Relaxed structures from a DFT study of Al(N(CH3)2)2 adsorbed on Al/Ir-terminated IrAl(110)

They can include metastable forms and reference structures, such as a clean host or a free molecule. Learned potentials proposed many of the starting structures, and made any amorphous part.

A slab (Al33C4H12Ir32N2), relaxed in rev-vdW-DF2 with the first 32 atoms held:
83
Lattice="10.4141 0 0 -3.4714 9.8185 0 0 0 25" pbc="T T F"
Ir 0.868 1.227 6
Al 3.471 1.227 6
Ir 6.075 1.227 6
Al 8.678 1.227 6
Al 0 3.682 6
Ir 2.603 3.682 6
Al 5.207 3.682 6
Ir 7.81 3.682 6
Ir -0.868 6.136 6
Al 1.736 6.136 6
Ir 4.339 6.136 6
Al 6.943 6.136 6
Al -1.736 8.591 6
Ir 0.868 8.591 6
Al 3.471 8.591 6
Ir 6.075 8.591 6
Al 0 0 8.126
Ir 2.603 0 8.126
Al 5.207 0 8.126
Ir 7.81 0 8.126
Ir -0.868 2.455 8.126
Al 1.736 2.455 8.126
Ir 4.339 2.455 8.126
Al 6.943 2.455 8.126
Al -1.736 4.909 8.126
Ir 0.868 4.909 8.126
Al 3.471 4.909 8.126
Ir 6.075 4.909 8.126
Ir -2.603 7.364 8.126
Al 0 7.364 8.126
Ir 2.603 7.364 8.126
Al 5.207 7.364 8.126
Ir 0.882 1.223 10.21
Ir 6.067 1.236 10.198
Ir 2.612 3.67 10.211
Ir 7.805 3.685 10.194
Ir -0.874 6.141 10.194
Ir 4.344 6.135 10.197
Ir 0.856 8.597 10.198
Ir 6.077 8.586 10.198
Al 3.461 1.235 10.317
Al 8.681 1.227 10.252
Al 0.007 3.676 10.284
Al 5.208 3.686 10.278
Al 1.737 6.135 10.252
Al 6.943 6.136 10.275
Al -1.74 8.589 10.277
Al 3.475 8.589 10.272
Ir 7.835 0.014 12.264
Ir 9.518 2.441 12.263
Ir 0.87 4.941 12.262
Ir 6.076 4.907 12.283
Ir 2.598 7.338 12.263
Ir -2.603 7.362 12.282
Ir 2.615 0.017 12.357
Ir 4.33 2.44 12.357
Al 1.779 9.791 12.411
Al 0.03 0.012 12.497
Al 6.919 2.449 12.543
Al -1.729 4.903 12.493
Al 3.471 4.88 12.493
Al -0.004 7.391 12.538
Al 5.199 7.369 12.506
Al 1.629 2.527 12.869
Al 3.413 1.247 14.454
N 1.883 2.367 14.896
H 2.065 9.096 14.925
H 0.613 0.683 15.184
H 3.049 4.129 15.163
H 1.288 4.372 15.341
H -0.187 2.261 15.423
C 2.121 3.675 15.544
C 0.753 1.701 15.578
N 4.247 0.625 15.939
C 1.88 9.505 15.93
H 6.297 0.155 16.272
H 2.222 3.559 16.636
H 1.675 8.642 16.596
H 0.943 1.623 16.663
C 3.949 1.063 17.289
H 3.105 1.763 17.305
H 4.818 1.571 17.753
H 3.69 0.205 17.941

A slab (Al33C4H12Ir32N2), relaxed in rev-vdW-DF2 with the first 32 atoms held:
83
Lattice="10.4141 0 0 -3.4714 9.8185 0 0 0 25" pbc="T T F"
Ir 0.868 1.227 6
Al 3.471 1.227 6
Ir 6.075 1.227 6
Al 8.678 1.227 6
Al 0 3.682 6
Ir 2.603 3.682 6
Al 5.207 3.682 6
Ir 7.81 3.682 6
Ir -0.868 6.136 6
Al 1.736 6.136 6
Ir 4.339 6.136 6
Al 6.943 6.136 6
Al -1.736 8.591 6
Ir 0.868 8.591 6
Al 3.471 8.591 6
Ir 6.075 8.591 6
Al 0 0 8.126
Ir 2.603 0 8.126
Al 5.207 0 8.126
Ir 7.81 0 8.126
Ir -0.868 2.455 8.126
Al 1.736 2.455 8.126
Ir 4.339 2.455 8.126
Al 6.943 2.455 8.126
Al -1.736 4.909 8.126
Ir 0.868 4.909 8.126
Al 3.471 4.909 8.126
Ir 6.075 4.909 8.126
Ir -2.603 7.364 8.126
Al 0 7.364 8.126
Ir 2.603 7.364 8.126
Al 5.207 7.364 8.126
Ir 0.857 1.232 10.2
Ir 6.085 1.223 10.2
Al 0.007 3.692 10.247
Ir 2.604 3.687 10.198
Ir 7.818 3.673 10.2
Ir -0.863 6.139 10.198
Ir 4.334 6.133 10.198
Ir 0.867 8.585 10.198
Al 3.464 8.58 10.246
Ir 6.067 8.599 10.2
Al 3.471 1.227 10.259
Al 8.678 1.227 10.316
Al 5.218 3.674 10.285
Al 1.736 6.136 10.279
Al 6.943 6.136 10.259
Al -1.747 8.599 10.285
Ir 2.619 0.007 12.275
Ir 4.324 2.446 12.274
Ir -0.866 2.458 12.321
Ir 0.855 4.891 12.273
Ir 6.076 4.926 12.275
Ir 7.808 7.346 12.274
Ir 2.616 7.382 12.273
Ir 4.336 9.814 12.319
Al 5.233 0.028 12.492
Al 1.708 2.425 12.493
Al 3.468 4.91 12.483
Al 8.66 4.874 12.494
Al 0.002 7.361 12.483
Al 5.225 7.398 12.492
Al 6.839 2.525 12.886
Al -3.37 9.745 12.886
Al 8.678 1.226 14.293
N 10.129 0.198 14.991
N 7.222 2.248 14.991
H 5.953 0.56 15.229
H 0.994 1.877 15.234
H 8.37 4.019 15.236
H 5.497 8.252 15.231
H 1.749 0.304 15.619
H 5.187 2.126 15.612
H 6.636 4.197 15.622
H 7.23 8.061 15.616
C 0.815 0.891 15.689
C 6.124 1.546 15.686
C 7.503 3.517 15.691
C 6.368 8.747 15.688
H 0.57 1.039 16.756
H 6.367 1.4 16.753
H 7.726 3.334 16.758
H 6.147 8.928 16.755

A slab (Al33C4H12Ir32N2), relaxed in rev-vdW-DF2 with the first 32 atoms held:
83
Lattice="10.4141 0 0 -3.4714 9.8185 0 0 0 25" pbc="T T F"
Ir 0.868 1.227 6
Al 3.471 1.227 6
Ir 6.075 1.227 6
Al 8.678 1.227 6
Al 0 3.682 6
Ir 2.603 3.682 6
Al 5.207 3.682 6
Ir 7.81 3.682 6
Ir -0.868 6.136 6
Al 1.736 6.136 6
Ir 4.339 6.136 6
Al 6.943 6.136 6
Al -1.736 8.591 6
Ir 0.868 8.591 6
Al 3.471 8.591 6
Ir 6.075 8.591 6
Al 0 0 8.126
Ir 2.603 0 8.126
Al 5.207 0 8.126
Ir 7.81 0 8.126
Ir -0.868 2.455 8.126
Al 1.736 2.455 8.126
Ir 4.339 2.455 8.126
Al 6.943 2.455 8.126
Al -1.736 4.909 8.126
Ir 0.868 4.909 8.126
Al 3.471 4.909 8.126
Ir 6.075 4.909 8.126
Ir -2.603 7.364 8.126
Al 0 7.364 8.126
Ir 2.603 7.364 8.126
Al 5.207 7.364 8.126
Ir 0.862 1.231 10.194
Ir 6.084 1.215 10.21
Ir 2.598 3.686 10.194
Ir 7.816 3.681 10.198
Ir -0.865 6.132 10.197
Ir 4.328 6.141 10.198
Ir 0.882 8.588 10.211
Ir 6.066 8.601 10.198
Al 3.479 1.223 10.284
Al 8.679 1.232 10.277
Al 0.001 3.682 10.275
Al 5.208 3.679 10.253
Al 1.732 6.134 10.277
Al 6.946 6.134 10.272
Al -1.734 8.591 10.252
Al 3.46 8.598 10.317
Ir -0.866 2.455 12.281
Ir 4.342 2.486 12.263
Ir 0.87 4.908 12.283
Ir 6.07 4.882 12.264
Ir -2.581 7.377 12.263
Ir -0.897 9.805 12.263
Al 5.247 7.332 12.411
Ir 2.614 7.377 12.357
Ir 4.327 9.801 12.357
Al 6.941 2.422 12.497
Al 1.744 2.45 12.493
Al 3.469 4.933 12.543
Al 8.671 4.916 12.506
Al 0.028 7.374 12.493
Al 6.915 9.813 12.537
Al 5.104 0.077 12.87
Al 3.435 8.639 14.454
H 6.014 7.323 14.926
N 1.868 9.708 14.897
H 6.508 1.645 15.184
H 0.591 8.024 15.163
H -0.221 9.605 15.34
H 4.754 1.876 15.427
C 0.713 9.05 15.543
C 5.595 1.176 15.58
C 5.56 7.345 15.929
N 4.301 8.062 15.938
H 5.442 6.292 16.258
H 6.297 7.825 16.605
H 0.854 8.994 16.636
H 5.733 1.02 16.664
C 3.781 8.181 17.287
H 2.834 8.734 17.304
H 3.6 7.187 17.743
H 4.497 8.714 17.946

A slab (Al33C4H12Ir32N2), relaxed in rev-vdW-DF2 with the first 32 atoms held:
83
Lattice="10.4141 0 0 -3.4714 9.8185 0 0 0 25" pbc="T T F"
Ir 0.868 1.227 6
Al 3.471 1.227 6
Ir 6.075 1.227 6
Al 8.678 1.227 6
Al 0 3.682 6
Ir 2.603 3.682 6
Al 5.207 3.682 6
Ir 7.81 3.682 6
Ir -0.868 6.136 6
Al 1.736 6.136 6
Ir 4.339 6.136 6
Al 6.943 6.136 6
Al -1.736 8.591 6
Ir 0.868 8.591 6
Al 3.471 8.591 6
Ir 6.075 8.591 6
Al 0 0 8.126
Ir 2.603 0 8.126
Al 5.207 0 8.126
Ir 7.81 0 8.126
Ir -0.868 2.455 8.126
Al 1.736 2.455 8.126
Ir 4.339 2.455 8.126
Al 6.943 2.455 8.126
Al -1.736 4.909 8.126
Ir 0.868 4.909 8.126
Al 3.471 4.909 8.126
Ir 6.075 4.909 8.126
Ir -2.603 7.364 8.126
Al 0 7.364 8.126
Ir 2.603 7.364 8.126
Al 5.207 7.364 8.126
Ir 0.861 1.23 10.192
Ir 6.075 1.228 10.199
Ir 2.568 3.704 10.22
Ir 7.816 3.677 10.192
Ir -0.836 6.111 10.22
Ir 4.32 6.155 10.204
Ir 0.892 8.579 10.204
Ir 6.076 8.591 10.198
Al 3.472 1.225 10.263
Al 8.677 1.225 10.265
Al -0.006 3.673 10.325
Al 5.207 3.683 10.277
Al 1.728 6.126 10.317
Al 6.941 6.136 10.263
Al -1.735 8.591 10.277
Al 3.484 8.609 10.281
Ir 2.606 0.021 12.272
Ir 7.825 0.02 12.285
Ir 4.324 2.44 12.275
Ir 9.509 2.402 12.299
Ir 6.095 4.918 12.272
Ir 7.803 7.345 12.275
Al 3.539 4.902 12.422
Ir 2.593 7.348 12.364
Al -0.028 7.425 12.422
Al 1.71 2.429 12.452
Al 6.914 2.459 12.541
Ir 0.869 4.91 12.473
Al 8.664 4.876 12.452
Al 5.2 7.367 12.524
Al -3.458 9.792 12.541
Al 1.741 9.812 12.524
Al 2.113 6.658 14.602
N 0.991 5.085 14.741
H 2.631 3.737 15.003
H -0.81 6.21 15.002
H 1.012 3.002 15.202
H -0.99 4.442 15.205
H 3.702 8.898 15.246
C 1.615 3.909 15.389
C -0.321 5.303 15.389
N 2.608 7.347 16.185
C 3.447 8.535 16.254
H 1.676 4.058 16.482
H -0.199 5.411 16.482
H 4.395 8.326 16.789
H 2.935 9.357 16.792
H 1.643 5.966 17.466
C 2.271 6.864 17.511
H 3.181 6.609 18.09
H 1.72 7.631 18.092

A slab (Al33C4H12Ir32N2), relaxed in rev-vdW-DF2 with the first 32 atoms held:
83
Lattice="10.4141 0 0 -3.4714 9.8185 0 0 0 25" pbc="T T F"
Ir 0.868 1.227 6
Al 3.471 1.227 6
Ir 6.075 1.227 6
Al 8.678 1.227 6
Al 0 3.682 6
Ir 2.603 3.682 6
Al 5.207 3.682 6
Ir 7.81 3.682 6
Ir -0.868 6.136 6
Al 1.736 6.136 6
Ir 4.339 6.136 6
Al 6.943 6.136 6
Al -1.736 8.591 6
Ir 0.868 8.591 6
Al 3.471 8.591 6
Ir 6.075 8.591 6
Al 0 0 8.126
Ir 2.603 0 8.126
Al 5.207 0 8.126
Ir 7.81 0 8.126
Ir -0.868 2.455 8.126
Al 1.736 2.455 8.126
Ir 4.339 2.455 8.126
Al 6.943 2.455 8.126
Al -1.736 4.909 8.126
Ir 0.868 4.909 8.126
Al 3.471 4.909 8.126
Ir 6.075 4.909 8.126
Ir -2.603 7.364 8.126
Al 0 7.364 8.126
Ir 2.603 7.364 8.126
Al 5.207 7.364 8.126
Ir 0.878 1.223 10.2
Ir 6.064 1.232 10.2
Ir 2.611 3.674 10.2
Al 5.215 3.693 10.246
Ir 7.812 3.687 10.198
Ir -0.873 6.134 10.198
Ir 4.344 6.14 10.198
Al -1.743 8.58 10.246
Ir 0.86 8.6 10.2
Ir 6.074 8.586 10.198
Al 3.471 1.228 10.316
Al 8.678 1.227 10.258
Al 0.012 3.674 10.286
Al 1.736 6.137 10.258
Al 6.943 6.137 10.279
Al 3.46 8.599 10.285
Ir 7.826 0.008 12.274
Ir 9.53 2.446 12.274
Ir 4.342 2.459 12.318
Ir 0.87 4.927 12.274
Ir 6.062 4.892 12.272
Ir 2.601 7.347 12.274
Ir -2.591 7.381 12.273
Ir -0.871 9.815 12.319
Al 0.026 0.028 12.492
Al 6.916 2.426 12.492
Al 3.453 4.876 12.492
Al 8.676 4.911 12.483
Al 0.018 7.399 12.492
Al 5.209 7.362 12.483
Al 1.632 2.528 12.884
Al 1.838 9.747 12.883
Al 3.472 1.228 14.29
N 4.923 0.202 14.988
N 2.02 2.254 14.989
H 0.743 0.573 15.229
H 6.201 1.882 15.227
H 3.178 4.019 15.228
H 0.292 8.256 15.228
H 6.955 0.312 15.621
H -0.011 2.142 15.625
H 1.447 4.206 15.625
H 2.024 8.067 15.62
C 6.021 0.898 15.686
C 0.923 1.556 15.689
C 2.311 3.521 15.688
C 1.161 8.753 15.687
H 5.772 1.05 16.752
H 1.174 1.404 16.754
H 2.539 3.336 16.753
H 0.936 8.937 16.753
